Relaxed structures from a DFT study of interstitial H near the interface of Al2O3 on As-terminated In0.5Ga0.5As(001)

They can include metastable forms and reference structures, such as a clean host or a free molecule. Learned potentials proposed many of the starting structures, and made any amorphous part.

A periodic cell (Al58As56Ga24H5In24O81, net moment 1 μB), relaxed in r2SCAN:
248
Lattice="11.849 0 0 0 11.7451 0 -0.5169 -0.4714 31.2563" pbc="T T T"
As 7.934 2.056 0.242
As 4.109 4.71 0.204
As 0.876 0.693 0.276
As 8.132 7.71 0.273
As 10.611 4.842 0.398
H 5.195 5.755 0.418
As 0.625 6.509 0.467
As 9.577 9.7 0.642
As 3.998 9.946 0.62
In 11.769 2.769 1.555
In 5.721 2.985 1.65
Ga 8.513 0.014 1.738
In 5.962 8.624 1.681
Ga 2.611 11.652 1.747
Ga 2.558 5.687 1.857
Ga 9.005 5.943 1.892
In 11.657 8.604 1.874
As 4.139 1.392 3.079
As 10.065 1.404 3.108
As 7.379 4.431 3.111
As 4.1 7.237 3.108
As 1.388 4.122 3.303
As 1.405 10.114 3.274
As 7.298 10.209 3.278
As 10.136 7.302 3.539
Ga 8.682 2.85 4.589
In 5.709 5.781 4.641
In 11.599 11.645 4.641
In 5.658 -0.06 4.677
Ga 2.844 2.783 4.709
Ga 2.806 8.674 4.697
In 11.716 5.661 4.795
Ga 8.683 8.782 4.814
As 1.426 1.311 6.118
As 7.326 1.39 6.094
As 4.178 4.277 6.149
As 10.017 4.242 6.165
As 1.46 7.205 6.17
As 7.276 7.256 6.154
As 4.126 10.17 6.156
As 10.078 10.216 6.216
Ga 8.684 -0.062 7.61
In 5.764 2.819 7.642
In 11.675 2.786 7.6
Ga 2.801 5.735 7.617
Ga 8.661 5.767 7.599
In 11.682 8.68 7.636
Ga 2.756 11.61 7.633
In 5.72 8.72 7.663
As 4.144 1.336 9.082
As 10.066 1.35 9.076
As 1.412 4.284 9.055
As 7.327 4.318 9.102
As 4.135 7.197 9.08
As 10.037 7.22 9.069
As 1.416 10.15 9.11
As 7.342 10.207 9.08
Ga 2.777 2.823 10.528
Ga 8.721 2.839 10.521
In 11.62 5.716 10.532
In 5.756 -0.102 10.595
In 11.653 -0.118 10.563
In 5.702 5.756 10.596
Ga 2.771 8.637 10.55
Ga 8.693 8.724 10.553
As 1.387 1.403 11.987
As 7.367 1.426 12.012
As 10.078 4.222 12.036
As 1.36 7.177 11.985
As 7.313 7.246 12.007
As 4.186 10.073 11.974
As 10.072 10.172 12.038
As 4.124 4.247 12.053
Ga 2.795 -0.144 13.292
Ga 8.664 5.718 13.402
Ga 8.756 -0.006 13.476
Ga 2.667 5.679 13.471
In -0.195 8.652 13.498
In -0.172 2.806 13.604
In 5.798 2.854 13.566
In 5.757 8.67 13.591
As 4.143 1.249 14.776
As 1.418 10.256 14.782
As 4.001 7.143 14.893
As 9.971 7.143 14.87
As 7.415 10.293 14.89
As 7.327 4.434 15.049
As 10.115 1.352 15.136
As 1.39 4.258 15.127
Ga 2.85 8.882 16.246
Ga 8.777 8.785 16.308
In 5.626 -0.183 16.381
Ga 2.791 2.525 16.402
Ga 8.693 2.937 16.483
In 5.504 5.751 16.537
In 11.532 5.787 16.483
In -0.099 -0.234 16.587
As 0.762 7.984 17.48
As 6.582 7.984 17.497
As 2.114 0.55 17.738
As 4.569 3.567 17.694
H 8.416 0.338 17.754
As 7.309 1.378 17.793
As 4.657 9.607 17.843
As 10.642 9.467 17.909
As 10.014 4.494 18.239
H 1.095 7.708 18.933
Al 3.03 3.951 19.411
O 9.622 -0.247 19.74
O 1.423 4.667 19.744
O 6.895 5.901 19.795
O 0.019 1.941 19.946
Al -0.132 3.729 19.865
Al 8.652 5.71 19.947
Al 6.929 7.844 19.896
Al 1.596 1.026 20.047
Al 7.456 1.746 20.241
O 6.95 9.615 20.194
O 4.534 0.319 20.352
O 8.791 7.485 20.384
Al 10.416 1.051 20.494
O 9.144 2.333 20.503
O 2.778 2.448 20.459
O 3.832 5.167 20.538
Al 8.355 10.662 20.519
O 6.041 2.762 20.714
Al 5.656 10.815 20.683
Al 4.449 1.925 20.812
Al 5.488 5.742 20.847
O 7.153 0.156 20.984
Al 2.142 5.851 21.024
O 5.465 7.51 21.072
O 1.196 -0.139 21.289
O 2.642 7.522 21.427
O 11.178 3.841 21.595
O 8.77 4.958 21.571
O 0.389 6.397 21.59
Al 9.896 8.236 21.636
O -0.266 8.88 21.867
O 9.168 9.858 21.868
Al 9.342 3.317 22.002
Al 4.158 8.3 22.021
O 4.736 10.02 22.044
O 10.539 0.761 22.273
Al 6.157 3.325 22.445
O 6.27 5.112 22.356
Al 0.687 10.387 22.385
O 4.353 2.681 22.522
O 2.001 4.804 22.505
Al 1.101 7.814 22.464
O 7.779 2.529 22.591
Al 0.187 5.005 22.624
Al 7.95 5.923 22.876
Al 2.763 3.341 22.985
O 9.361 7.152 22.962
O 1.911 9.356 23.126
Al 9.748 10.838 23.222
Al 11.439 1.878 23.335
O 1.278 2.487 23.381
Al 4.766 10.954 23.613
O 10.083 2.987 23.661
O 4.13 7.731 23.724
O 5.857 0.722 23.761
O 11.427 10.75 23.82
O 8.445 0.001 23.961
Al 7.451 1.461 23.98
O 7.144 7.144 24.12
O 1.323 7.159 24.143
O 3.518 0.51 24.164
O 6.145 3.08 24.291
O 8.328 4.864 24.323
O -0.399 5.146 24.301
O 6.116 9.986 24.39
Al 4.624 1.931 24.492
O 9.075 9.452 24.527
Al 8.845 7.726 24.577
Al 2.597 8.492 24.628
O 3.277 3.367 24.746
Al 5.464 7.191 24.729
Al 9.961 4.296 24.873
O 3.745 9.949 24.896
O -0.043 1.431 25.036
Al 6.73 4.566 25.048
O 5.22 5.464 25.025
Al 7.706 10.439 24.958
Al 1.504 2.444 25.267
Al -0.132 -0.268 25.399
Al 0.931 5.85 25.395
Al 2.99 -0.309 25.701
O 7.885 1.59 25.788
O 9.528 6.938 25.938
Al 3.851 4.671 26.035
Al 5.301 9.825 26.012
O 1.328 10.748 25.99
O 2.611 5.892 26.08
O 0.931 3.826 26.196
O 2.422 1.313 26.3
O 4.9 2.057 26.329
O 5.317 8.045 26.312
O 9.843 3.437 26.41
O 2.225 8.433 26.403
O 10.296 0.013 26.462
Al 9.516 1.65 26.576
O 7.096 10.237 26.603
Al 6.568 2.289 26.748
O 6.953 4.017 26.679
O 0.305 6.648 26.875
O 4.416 11.137 26.886
Al 10.605 7.477 27.181
O 11.107 9.192 27.223
H 4.964 5.14 27.257
Al 1.086 9.533 27.366
Al 3.411 1.972 27.625
O 3.195 3.752 27.625
Al 2.099 6.954 27.564
Al 10.556 10.752 27.945
Al 1.175 3.691 27.977
Al 5.157 7.596 28.054
Al 9.648 3.721 28.249
Al 6.611 4.868 28.204
O 9.336 1.931 28.345
Al 7.642 9.995 28.276
O 6.853 1.939 28.409
O 8.36 8.456 28.423
O 0.365 11.055 28.418
O 6.555 6.605 28.476
O 3.734 6.652 28.516
O 1.706 2.032 28.633
O 11.328 4.074 28.65
O 8.372 4.905 28.694
O 1.603 5.364 28.733
O 1.662 8.435 28.738
O 9.012 11.095 28.708
Al 4.716 11.183 28.661
O 10.301 6.72 28.786
O 4.659 9.171 28.752
O 4.397 1.288 28.967
Al 3.7 4.897 28.968
Al 8.39 6.808 29.031
O 6.507 11.136 29.047
Al 7.995 0.791 29.185
O 5.424 4.029 29.244
O 2.891 10.995 29.15
Al -0.136 5.703 29.309
Al 1.445 0.397 29.357
Al 3.015 9.233 29.536
Al 5.664 2.3 29.689
H 9.468 9.414 30.463

A periodic cell (Al58As56Ga24H5In24O81, charge -1), relaxed in r2SCAN:
248
Lattice="11.849 0 0 0 11.7451 0 -0.5169 -0.4714 31.2563" pbc="T T T"
As 0.951 0.706 0.213
As 4.082 4.665 0.201
As 8.133 7.718 0.248
As 8.021 2.004 0.317
As 10.631 4.772 0.403
H 5.178 5.686 0.452
As 0.645 6.447 0.5
As 3.458 9.307 0.662
As 9.614 9.673 0.657
In 11.794 2.697 1.566
In 5.738 2.863 1.554
In 5.796 8.679 1.55
Ga 2.649 11.44 1.612
Ga 8.532 -0.023 1.762
Ga 2.59 5.66 1.905
Ga 8.994 5.885 1.857
In 11.695 8.561 1.884
As 4.123 1.281 2.992
As 10.104 1.33 3.145
As 7.361 4.349 3.075
As 4.176 7.139 3.176
As 7.258 10.131 3.214
As 1.398 4.065 3.31
As 1.395 10.089 3.308
As 10.126 7.242 3.51
Ga 8.686 2.796 4.557
In 5.654 11.632 4.625
Ga 2.858 2.684 4.661
In 5.718 5.662 4.667
Ga 2.812 8.596 4.668
In 11.604 11.572 4.691
In 11.709 5.606 4.777
Ga 8.647 8.709 4.765
As 1.437 1.259 6.133
As 7.321 1.327 6.074
As 4.127 10.118 6.137
As 4.169 4.166 6.161
As 10.01 4.191 6.158
As 1.452 7.148 6.165
As 7.277 7.182 6.154
As 10.035 10.137 6.209
In 5.765 2.736 7.64
In 11.675 2.741 7.585
Ga 2.794 5.665 7.593
Ga 8.665 5.718 7.595
In 11.666 8.619 7.615
In 5.717 8.665 7.634
Ga 2.767 11.55 7.624
Ga 8.666 11.626 7.594
As 4.143 1.272 9.1
As 10.057 1.301 9.062
As 1.405 4.235 9.061
As 7.322 4.261 9.096
As 4.126 7.145 9.063
As 10.035 7.17 9.082
As 1.405 10.095 9.098
As 7.327 10.152 9.08
Ga 2.774 2.774 10.522
Ga 8.72 2.792 10.509
In 11.62 5.671 10.534
Ga 2.764 8.588 10.534
Ga 8.686 8.682 10.546
In 11.65 11.583 10.543
In 5.696 5.709 10.574
In 5.753 11.583 10.602
As 1.377 1.36 11.985
As 7.363 1.385 12.012
As 10.069 4.181 12.039
As 1.356 7.139 11.993
As 7.298 7.205 12.002
As 4.17 10.025 11.983
As 10.066 10.14 12.035
As 4.115 4.213 12.051
Ga 2.786 -0.178 13.294
Ga 8.654 5.689 13.392
Ga 8.754 -0.036 13.473
Ga 2.663 5.646 13.474
In -0.197 8.629 13.492
In -0.175 2.769 13.598
In 5.792 2.821 13.551
In 5.745 8.626 13.589
As 4.133 1.228 14.779
As 1.408 10.233 14.797
As 3.994 7.102 14.913
As 9.96 7.122 14.86
As 7.405 10.263 14.883
As 7.313 4.409 15.045
As 10.111 1.329 15.142
As 1.376 4.232 15.134
Ga 2.842 8.854 16.248
Ga 8.77 8.764 16.301
In 5.62 -0.209 16.371
Ga 2.778 2.507 16.403
Ga 8.687 2.925 16.47
In 11.515 5.775 16.478
In -0.105 -0.248 16.602
In 5.509 5.721 16.556
As 0.745 7.968 17.487
As 6.574 7.969 17.502
As 4.549 3.537 17.727
H 8.409 0.335 17.753
As 2.103 0.559 17.762
As 7.302 1.373 17.779
As 4.647 9.588 17.842
As 10.626 9.451 17.91
As 9.973 4.527 18.25
H 1.068 7.678 18.939
Al 3.008 3.986 19.421
O 9.639 -0.206 19.734
O 1.405 4.705 19.744
O 6.88 5.926 19.821
O -0.002 2.007 19.948
Al -0.168 3.791 19.865
Al 6.92 7.877 19.902
Al 1.567 1.09 20.048
Al 8.633 5.741 19.988
Al 7.465 1.781 20.213
O 6.955 9.655 20.165
O 4.553 0.374 20.313
O 8.774 7.52 20.399
Al 10.414 1.094 20.506
O 9.134 2.373 20.528
O 2.755 2.503 20.53
O 3.818 5.201 20.539
Al 8.361 10.701 20.496
O 6.081 2.815 20.714
Al 5.667 10.864 20.66
Al 4.477 1.985 20.768
Al 5.471 5.785 20.868
O 7.165 0.195 20.955
Al 2.127 5.883 21.028
O 5.453 7.554 21.072
O 1.13 -0.077 21.261
O 2.637 7.558 21.395
O 11.143 3.915 21.587
O 8.737 4.996 21.619
O 0.383 6.436 21.591
Al 9.85 8.283 21.664
O -0.3 8.937 21.824
O 9.137 9.913 21.875
Al 9.337 3.358 22.033
Al 4.144 8.351 22.011
O 4.757 10.058 22.017
O 10.508 0.792 22.285
O 6.228 5.169 22.393
Al 1.085 7.904 22.375
Al 0.653 10.45 22.364
O 4.362 2.721 22.479
Al 6.172 3.368 22.455
O 1.987 4.835 22.506
Al 0.175 5.039 22.633
O 7.796 2.598 22.655
Al 2.709 3.3 22.849
Al 7.912 5.935 22.941
O 9.289 7.201 22.989
O 1.949 9.447 23.013
Al 9.724 10.902 23.224
O 1.237 2.494 23.318
Al 11.424 1.884 23.36
O 5.874 0.797 23.602
Al 4.789 11.017 23.568
O 10.113 3.044 23.689
O 4.104 7.744 23.714
O 11.403 10.751 23.811
O 8.472 0.092 24.027
Al 7.432 1.535 24.042
O 3.507 0.531 24.092
O 1.216 7.372 24.08
O 7.086 7.125 24.2
O 6.093 3.178 24.287
O 11.427 5.225 24.316
Al 4.629 1.94 24.367
O 8.293 4.888 24.408
O 6.151 10.11 24.387
O 9.057 9.493 24.512
O 3.231 3.333 24.643
Al 8.807 7.769 24.619
Al 2.581 8.621 24.567
Al 5.396 7.196 24.78
O 3.785 10 24.841
Al 9.952 4.326 24.927
O 0.014 1.387 25.004
Al 7.737 10.512 24.987
Al 6.675 4.599 25.152
Al 1.534 2.384 25.26
O 5.121 5.495 25.283
Al 0.781 6.165 25.31
Al -0.134 -0.288 25.404
Al 3.046 -0.265 25.695
Al 3.576 4.664 25.824
O 7.815 1.693 25.852
O 2.442 5.938 25.908
O 1.373 10.755 25.92
O 9.572 7.016 25.95
Al 5.337 9.871 25.987
O 4.957 1.791 26.115
O 0.954 3.684 26.246
O 2.495 1.323 26.335
O 5.338 8.114 26.303
O 2.26 8.463 26.332
O 10.29 0.068 26.463
O 9.834 3.467 26.462
Al 9.449 1.684 26.641
O 7.142 10.237 26.612
O 6.813 4.092 26.799
Al 6.43 2.319 26.89
O 0.272 6.764 26.892
O 4.413 11.058 26.926
O 11.166 9.3 27.245
Al 10.551 7.615 27.268
Al 1.163 9.585 27.351
O 3.399 3.908 27.455
Al 2.125 6.989 27.474
Al 3.653 2.039 27.553
H 5.16 2.875 27.903
Al 1.189 3.669 27.976
Al 5.219 7.63 28.033
Al 10.648 10.872 27.978
O 3.854 6.539 28.214
Al 9.742 3.702 28.333
O 8.555 8.451 28.316
Al 7.749 9.98 28.261
O 9.453 1.926 28.414
Al 6.787 4.909 28.37
O 6.648 6.65 28.385
O 0.481 11.179 28.35
O 7.005 1.911 28.494
O 1.91 2.15 28.664
O -0.44 4.112 28.686
O 1.694 5.371 28.692
O 1.735 8.417 28.667
Al 4.754 11.107 28.707
O 9.086 11.092 28.745
O 8.506 4.935 28.757
O 4.685 9.118 28.831
O 10.388 6.767 28.853
O 4.424 1.154 29.023
Al 3.647 4.936 28.994
Al 8.504 6.86 29.093
O 6.576 11.054 29.067
O 2.925 10.945 29.178
Al 1.601 0.471 29.336
Al 8.032 0.727 29.308
Al -0.045 5.745 29.331
O 5.497 4.291 29.395
Al 5.599 2.419 29.475
Al 3.021 9.215 29.607
H 9.528 9.416 30.487

A periodic cell (Al58As56Ga24H5In24O81, charge -1), relaxed in r2SCAN:
248
Lattice="11.849 0 0 0 11.7451 0 -0.5169 -0.4714 31.2563" pbc="T T T"
As 0.941 0.721 0.226
As 7.924 1.96 0.25
As 4.05 4.621 0.251
As 8.085 7.685 0.271
As 10.622 4.807 0.431
H 5.141 5.658 0.465
As 0.65 6.463 0.535
As 3.466 9.332 0.621
As 9.556 9.655 0.655
In 11.763 2.712 1.573
In 5.778 8.67 1.553
Ga 2.65 11.441 1.606
In 5.755 2.871 1.683
Ga 8.456 11.707 1.74
Ga 8.977 5.909 1.885
In 11.659 8.587 1.887
Ga 2.58 5.644 1.961
As 4.098 1.28 3.026
As 10.048 1.332 3.113
As 7.365 4.386 3.132
As 4.153 7.155 3.188
As 7.218 10.128 3.229
As 1.36 4.059 3.34
As 1.378 10.105 3.3
As 10.115 7.263 3.532
Ga 8.674 2.797 4.575
Ga 2.833 2.688 4.686
In 5.694 5.694 4.697
Ga 2.785 8.61 4.674
In 5.634 11.632 4.652
In 11.571 11.593 4.665
In 11.684 5.619 4.8
Ga 8.627 8.726 4.777
As 1.405 1.258 6.136
As 7.304 1.334 6.086
As 4.15 4.177 6.17
As 9.992 4.195 6.174
As 1.434 7.159 6.175
As 7.264 7.201 6.173
As 4.101 10.121 6.151
As 10.022 10.156 6.208
Ga 8.654 -0.111 7.602
In 5.747 2.747 7.649
In 11.659 2.748 7.596
Ga 2.777 5.675 7.602
Ga 8.646 5.725 7.607
In 11.646 8.634 7.618
In 5.697 8.678 7.65
Ga 2.74 11.555 7.63
As 4.122 1.278 9.098
As 10.043 1.308 9.069
As 1.391 4.241 9.064
As 7.304 4.27 9.104
As 4.111 7.151 9.07
As 10.019 7.179 9.083
As 1.386 10.101 9.106
As 7.313 10.163 9.085
In 11.635 -0.154 10.55
Ga 2.76 2.781 10.525
Ga 8.704 2.8 10.512
In 11.605 5.679 10.532
Ga 2.748 8.593 10.538
Ga 8.669 8.688 10.549
In 5.736 -0.149 10.601
In 5.681 5.718 10.582
As 1.365 1.366 11.987
As 7.348 1.393 12.01
As 10.057 4.187 12.036
As 1.343 7.141 11.99
As 7.286 7.211 12.006
As 4.159 10.031 11.978
As 10.05 10.145 12.034
As 4.103 4.216 12.052
Ga 2.776 -0.175 13.29
Ga 8.644 5.69 13.392
Ga 8.74 -0.03 13.469
Ga 2.652 5.649 13.47
In -0.212 8.629 13.483
In -0.189 2.776 13.597
In 5.782 2.828 13.554
In 5.734 8.638 13.588
As 4.129 1.226 14.773
As 1.394 10.231 14.781
As 3.981 7.111 14.901
As 9.95 7.125 14.854
As 7.394 10.273 14.881
As 7.309 4.409 15.045
As 10.095 1.333 15.136
As 1.367 4.235 15.128
Ga 2.833 8.863 16.236
Ga 8.759 8.768 16.29
In 5.618 -0.196 16.379
Ga 2.772 2.505 16.39
Ga 8.674 2.921 16.479
In 5.501 5.732 16.539
In 11.511 5.781 16.469
In -0.121 -0.251 16.581
As 0.738 7.974 17.477
As 6.564 7.98 17.487
As 2.094 0.539 17.728
As 4.553 3.544 17.692
H 8.415 0.327 17.765
As 7.306 1.364 17.804
As 4.633 9.593 17.831
As 10.615 9.453 17.898
As 9.981 4.525 18.239
H 1.058 7.684 18.931
Al 3.014 3.985 19.387
O 1.415 4.707 19.728
O 9.657 -0.217 19.751
Al -0.15 3.785 19.846
O 6.89 5.939 19.789
O 0.008 2.001 19.93
Al 6.93 7.891 19.881
Al 1.571 1.074 20.012
Al 8.639 5.75 19.964
Al 7.472 1.792 20.25
O 6.966 9.669 20.161
O 4.574 0.363 20.304
O 2.759 2.477 20.436
O 8.782 7.527 20.387
Al 10.429 1.093 20.508
O 9.157 2.376 20.504
O 3.827 5.204 20.509
Al 8.375 10.704 20.514
Al 4.465 1.98 20.736
O 6.064 2.822 20.68
Al 5.687 10.87 20.684
Al 5.478 5.794 20.83
O 7.184 0.199 21
Al 2.151 5.873 21.018
O 5.464 7.565 21.049
O 1.141 -0.081 21.247
O 2.66 7.553 21.397
O 11.165 3.912 21.571
O 8.746 5.011 21.596
O 0.408 6.433 21.575
Al 9.864 8.27 21.655
O -0.288 8.929 21.829
O 9.146 9.895 21.885
Al 9.346 3.377 21.997
Al 4.17 8.351 22.008
O 4.779 10.066 22.042
O 10.517 0.807 22.29
O 4.345 2.711 22.434
Al 6.13 3.381 22.425
O 6.228 5.181 22.354
Al 1.106 7.895 22.369
Al 0.661 10.448 22.353
O 2 4.805 22.494
O 7.777 2.607 22.571
Al 0.192 5.042 22.614
Al 2.742 3.295 22.906
Al 7.902 5.942 22.919
O 9.318 7.186 22.982
O 1.949 9.442 23.019
Al 9.727 10.848 23.256
Al 11.417 1.909 23.354
O 1.263 2.467 23.364
Al 4.824 11.012 23.608
O 5.914 0.791 23.706
O 10.106 3.075 23.655
O 4.128 7.738 23.708
O 11.422 10.768 23.811
O 8.471 0.044 24.037
Al 7.503 1.531 23.951
O 1.262 7.327 24.065
O 3.578 0.547 24.157
O 6.055 3.201 24.232
O 7.105 7.158 24.161
O -0.386 5.214 24.304
O 8.285 4.902 24.387
O 6.151 10.071 24.415
Al 4.699 1.951 24.505
O 9.079 9.475 24.532
Al 8.821 7.75 24.61
Al 2.602 8.596 24.551
O 3.271 3.332 24.675
Al 5.427 7.188 24.771
Al 9.95 4.366 24.893
O 3.779 9.984 24.855
O -0.058 1.442 25.042
Al 7.735 10.47 25.023
Al 6.694 4.541 25.161
Al 1.522 2.402 25.268
O 5.171 5.492 25.276
Al 0.844 6.117 25.304
Al -0.139 -0.263 25.402
O 8.014 1.967 25.609
Al 3.042 -0.286 25.692
Al 3.657 4.661 25.852
O 2.502 5.926 25.928
O 9.58 6.994 25.949
O 1.358 10.782 25.936
Al 5.335 9.832 26.027
O 2.503 1.327 26.302
O 5.049 1.965 26.307
O 0.998 3.704 26.276
O 5.325 8.068 26.31
O 2.225 8.47 26.304
O 9.947 3.541 26.441
O 10.295 0.049 26.464
Al 9.556 1.73 26.511
O 7.123 10.141 26.637
O 6.816 4.025 26.784
Al 6.709 2.185 26.913
O 0.319 6.73 26.882
O 4.426 11.109 26.897
Al 10.607 7.548 27.244
H 7.374 0.688 27.337
O 11.136 9.263 27.269
Al 1.127 9.581 27.339
Al 3.573 2.062 27.538
O 3.534 3.876 27.467
Al 2.154 7.017 27.463
Al 1.12 3.657 28.013
Al 5.249 7.569 28.047
Al 10.601 10.848 27.992
O 3.816 6.549 28.246
O 9.361 1.971 28.282
Al 9.718 3.731 28.272
Al 7.684 10.012 28.328
Al 6.763 4.668 28.424
O 6.593 6.469 28.411
O 8.355 8.437 28.448
O 0.458 11.154 28.364
O 1.886 2.134 28.635
O 1.772 8.47 28.65
O 6.922 2.482 28.702
O 11.371 4.084 28.732
O 1.681 5.304 28.722
Al 4.763 11.233 28.664
O 8.494 4.908 28.776
O 10.358 6.745 28.825
O 4.72 9.121 28.769
O 9.047 11.112 28.756
O 4.515 1.362 28.905
Al 7.911 0.875 28.999
Al 3.596 4.93 29.003
Al 8.397 6.797 29.066
O 6.514 11.153 29.075
O 2.993 11.043 29.193
Al 1.563 0.463 29.346
O 5.296 4.22 29.335
Al -0.088 5.722 29.382
Al 3.086 9.265 29.567
Al 5.557 2.466 29.845
H 9.456 9.391 30.483

A periodic cell (Al58As56Ga24H5In24O81, net moment 1 μB), relaxed in r2SCAN:
248
Lattice="11.849 0 0 0 11.7451 0 -0.5169 -0.4714 31.2563" pbc="T T T"
As 0.857 0.693 0.222
As 8.219 1.832 0.245
As 4.079 4.815 0.189
As 8.144 7.717 0.234
As 10.616 4.774 0.377
H 5.197 5.817 0.449
As 0.614 6.465 0.499
As 3.436 9.335 0.678
As 9.674 9.632 0.652
In 5.665 2.823 1.407
In 5.8 8.708 1.547
In 11.785 2.73 1.591
Ga 2.613 11.473 1.631
Ga 8.707 11.656 1.797
Ga 2.597 5.759 1.911
Ga 8.977 5.854 1.856
In 11.703 8.546 1.937
As 4.087 1.298 2.997
As 7.329 4.284 3.005
As 10.15 1.346 3.204
As 4.197 7.186 3.199
As 7.274 10.162 3.196
As 1.426 4.107 3.289
As 1.392 10.101 3.327
As 10.097 7.222 3.51
Ga 8.667 2.803 4.564
In 5.74 5.638 4.633
In 5.643 11.653 4.609
Ga 2.847 2.695 4.674
Ga 2.823 8.627 4.701
In 11.627 11.58 4.75
In 11.707 5.609 4.782
Ga 8.633 8.712 4.767
As 7.31 1.331 6.073
As 7.27 7.174 6.143
As 1.442 1.283 6.168
As 4.17 4.183 6.151
As 10.005 4.197 6.159
As 1.448 7.159 6.164
As 4.142 10.143 6.152
As 10.025 10.134 6.214
In 5.76 2.749 7.64
In 11.659 2.753 7.606
Ga 2.794 5.676 7.594
Ga 8.669 5.729 7.598
In 11.663 8.624 7.627
In 5.718 8.662 7.635
Ga 2.78 11.57 7.646
Ga 8.658 11.628 7.599
As 4.152 1.288 9.118
As 10.046 1.304 9.071
As 1.404 4.246 9.067
As 7.323 4.27 9.095
As 4.123 7.153 9.068
As 10.034 7.176 9.093
As 1.409 10.104 9.101
As 7.325 10.151 9.085
In 11.649 -0.156 10.545
Ga 2.774 2.788 10.532
Ga 8.713 2.799 10.517
In 11.622 5.68 10.546
Ga 2.763 8.596 10.541
In 5.756 -0.159 10.611
In 5.697 5.715 10.574
Ga 8.688 8.688 10.556
As 1.378 1.364 11.989
As 7.364 1.389 12.022
As 10.067 4.187 12.048
As 1.357 7.15 12.005
As 7.296 7.209 12.008
As 4.17 10.029 11.993
As 10.071 10.146 12.044
As 4.116 4.227 12.061
Ga 2.784 -0.174 13.3
Ga 8.652 5.696 13.399
Ga 8.759 -0.033 13.477
Ga 2.667 5.66 13.483
In -0.191 8.64 13.505
In -0.173 2.774 13.599
In 5.789 2.827 13.552
In 5.744 8.625 13.597
As 4.131 1.234 14.784
As 1.419 10.238 14.821
As 3.995 7.107 14.941
As 9.962 7.129 14.867
As 7.41 10.261 14.886
As 10.12 1.328 15.146
As 1.381 4.236 15.138
As 7.31 4.411 15.054
Ga 8.78 8.771 16.308
Ga 2.842 8.854 16.282
In 5.623 -0.211 16.36
Ga 2.778 2.514 16.402
Ga 8.69 2.919 16.456
In 11.525 5.783 16.472
In -0.098 -0.242 16.617
In 5.509 5.71 16.577
As 0.745 7.969 17.511
As 6.577 7.968 17.5
H 8.417 0.323 17.755
As 2.116 0.575 17.777
As 7.308 1.362 17.764
As 4.555 3.5 17.755
As 10.629 9.456 17.929
As 4.67 9.601 17.872
As 9.978 4.521 18.236
H 1.062 7.665 18.962
Al 3.002 3.939 19.437
O 1.41 4.671 19.746
O 9.632 -0.217 19.773
Al -0.169 3.769 19.832
O 6.889 5.901 19.805
O -0.013 1.987 19.941
Al 6.93 7.86 19.885
Al 8.642 5.729 19.963
Al 1.555 1.072 20.056
Al 7.442 1.769 20.184
O 6.962 9.632 20.17
O 4.514 0.361 20.337
O 8.777 7.507 20.39
Al 10.397 1.102 20.514
O 9.108 2.37 20.511
Al 8.341 10.694 20.514
O 3.822 5.16 20.551
Al 5.634 10.83 20.594
O 2.721 2.487 20.653
O 6.073 2.809 20.717
Al 4.475 1.973 20.784
Al 5.477 5.753 20.842
O 7.128 0.185 20.943
Al 2.154 5.834 21.042
O 5.471 7.523 21.059
O 1.107 -0.089 21.266
O 2.667 7.518 21.407
O 11.14 3.879 21.566
O 8.733 5.004 21.609
O 0.42 6.414 21.568
Al 9.849 8.273 21.646
O -0.299 8.912 21.847
O 9.135 9.899 21.89
Al 9.316 3.364 22
Al 4.18 8.322 21.999
O 4.775 10.04 22.009
O 10.469 0.845 22.31
O 6.211 5.156 22.388
Al 1.109 7.879 22.359
Al 0.657 10.428 22.355
O 4.391 2.674 22.512
Al 6.151 3.357 22.466
O 1.958 4.71 22.497
O 7.784 2.603 22.646
Al 0.173 5.018 22.576
Al 2.694 3.161 22.82
Al 7.87 5.951 22.903
O 9.301 7.188 22.974
O 1.94 9.426 23.011
Al 9.73 10.905 23.21
Al 11.343 1.924 23.415
O 1.228 2.344 23.465
Al 4.84 11.007 23.554
O 10.074 3.131 23.676
O 4.13 7.711 23.705
O 5.921 0.778 23.763
O 11.421 10.822 23.791
O 8.482 0.068 24.015
Al 7.499 1.537 24.023
O 3.565 0.545 24.118
O 7.089 7.172 24.149
O 1.296 7.31 24.053
O 6.101 3.163 24.319
O -0.366 5.226 24.261
O 8.245 4.929 24.386
O 6.19 10.067 24.383
Al 4.678 1.941 24.503
Al 2.613 8.581 24.53
Al 8.798 7.765 24.584
O 9.067 9.483 24.576
O 3.257 3.298 24.678
Al 9.933 4.504 24.848
Al 5.426 7.187 24.77
O 3.786 9.983 24.774
Al 7.753 10.528 25.034
O -0.289 1.513 25.193
Al 6.703 4.549 25.191
Al 0.897 6.062 25.247
Al 1.541 2.416 25.307
O 5.198 5.49 25.343
Al -0.192 -0.284 25.413
Al 3.004 -0.299 25.624
O 8.042 1.78 25.773
Al 3.671 4.609 25.87
O 2.542 5.897 25.896
O 9.579 6.92 25.879
Al 5.326 9.879 25.941
O 1.333 10.782 25.897
O 2.498 1.306 26.313
O 5.053 1.918 26.338
O 1.018 3.721 26.297
O 5.356 8.136 26.278
O 2.256 8.474 26.304
O 10.206 -0.061 26.424
Al 9.811 1.774 26.375
O 9.919 3.655 26.361
O 7.062 10.422 26.664
O 6.847 3.996 26.846
O 0.339 6.669 26.808
O 4.328 11.043 26.836
Al 6.699 2.202 26.88
Al 10.659 7.507 27.118
O 11.149 9.213 27.135
Al 1.126 9.572 27.318
Al 2.159 6.976 27.416
O 3.587 3.829 27.517
Al 3.584 1.987 27.617
Al 10.522 10.722 27.907
Al 1.156 3.685 28.035
Al 5.202 7.635 27.991
O 9.755 2.087 28.196
Al 9.819 3.895 28.152
O 3.861 6.524 28.153
Al 6.865 4.968 28.304
O 6.674 6.696 28.298
O 0.337 11.121 28.313
O 8.393 8.662 28.425
Al 7.609 10.197 28.359
O 7.159 1.696 28.482
O 1.868 2.113 28.644
O 1.632 8.342 28.629
Al 4.479 10.953 28.584
O -0.422 4.234 28.691
O 8.554 5.012 28.698
O 1.737 5.355 28.678
O 4.486 9.066 28.747
O 9.043 11.23 28.747
O 10.384 6.861 28.761
O 4.492 1.091 28.9
Al 3.602 4.966 28.996
Al 8.488 7.025 29.072
O 2.741 10.893 29.095
O 5.494 4.387 29.246
O 6.207 10.967 29.188
Al 1.423 0.429 29.326
Al 8.73 1.164 29.307
Al -0.023 5.862 29.343
Al 2.87 9.144 29.623
Al 6.071 0.956 29.729
H 5.627 4.127 30.17
H 9.577 9.44 30.491
